Relaxed structures from a DFT study of these cases:
- bulk wurtzite Al0.67Sc0.33N; ordered alloy with zigzag chains of the rarer cation, at +1% biaxial strain in its (0001) plane
- bulk rock-salt TiN; stress-free
- a shorted capacitor of wurtzite Al0.67Sc0.33N (0001) between Ti-ended TiN(111) electrodes; 8 cation planes thick, ordered alloy with zigzag chains of the rarer cation, at +1% biaxial strain, rock-salt TiN strained to fit the film, abrupt single-domain model

They can include metastable forms, forms that only their symmetry keeps from distorting, and reference structures, such as a clean host or a free molecule. Many lattices were held, and may come from another functional. Learned potentials proposed many of the starting structures, and made any amorphous part.

A periodic stack of film and electrode (16 Al, 36 N, 8 Sc and 16 Ti atoms), relaxed in r2SCAN+rVV10 with its third lattice vector free:
76
Lattice="5.6928 0 0 -2.8464 4.9541 0 0.1712 0.0218 29.7219" pbc="T T T"
N 2.982 1.861 1.731
N 0.138 3.098 1.731
N 5.543 0.003 2.055
Sc 1.997 0.003 2.207
Al -0.947 1.714 2.406
Al 1.901 3.246 2.406
N 4.664 1.822 4.26
N 1.818 3.138 4.261
N 2.085 0.003 4.381
Sc 5.658 0.003 4.704
Al 2.874 1.69 4.855
Al 0.028 3.269 4.855
N 2.943 1.796 6.724
N 0.096 3.164 6.724
N 2.714 4.957 6.863
Sc -0.88 4.957 7.233
Al 4.744 1.694 7.302
Al 1.898 3.266 7.302
N 4.671 1.795 9.18
N 1.825 3.165 9.18
N -0.796 4.957 9.367
Sc 2.79 4.957 9.713
Al 2.873 1.703 9.771
Al 0.027 3.257 9.771
N 2.946 1.801 11.645
N 0.1 3.16 11.645
N 2.713 4.958 11.857
Al 4.737 1.713 12.25
Al 1.89 3.248 12.25
Sc -0.858 4.958 12.175
N 4.656 1.821 14.118
N 1.81 3.141 14.119
N -0.774 4.958 14.33
Sc 2.78 4.959 14.589
Al 2.875 1.711 14.738
Al 0.028 3.251 14.738
N 2.948 1.835 16.621
N 0.101 3.127 16.621
N 2.639 4.96 16.677
Sc -0.918 4.959 17.129
Al 4.742 1.669 17.196
Al 1.896 3.294 17.191
Ti 0.504 2.505 19.733
Ti 3.341 2.455 19.731
Ti 1.975 4.947 19.692
Ti -0.903 4.952 19.906
N 1.938 3.309 20.945
N 0.505 0.846 20.951
N 3.387 0.829 20.952
N -0.917 3.289 20.955
Ti 1.942 1.667 22.183
Ti 4.787 1.66 22.179
Ti 0.524 4.134 22.187
Ti 3.355 4.136 22.187
N 0.518 2.481 23.473
N 3.36 2.48 23.477
N -0.905 4.96 23.459
N 1.941 4.959 23.477
Ti 1.936 3.304 24.75
Ti 0.526 0.828 24.753
Ti 3.356 0.821 24.756
Ti -0.905 3.319 24.754
N 4.778 1.662 25.948
N 1.96 1.651 25.997
N 0.502 4.123 25.993
N 3.364 4.167 25.97
Ti 0.512 2.453 27.149
Ti 1.932 4.967 27.139
Ti 3.377 2.55 27.157
Ti -0.896 4.965 27.229
N 4.757 1.825 28.799
N 1.911 3.177 28.775
N 2.166 0.023 29.437
Sc 5.775 0.03 29.625
Al 2.99 1.699 29.607
Al 0.139 3.3 29.608
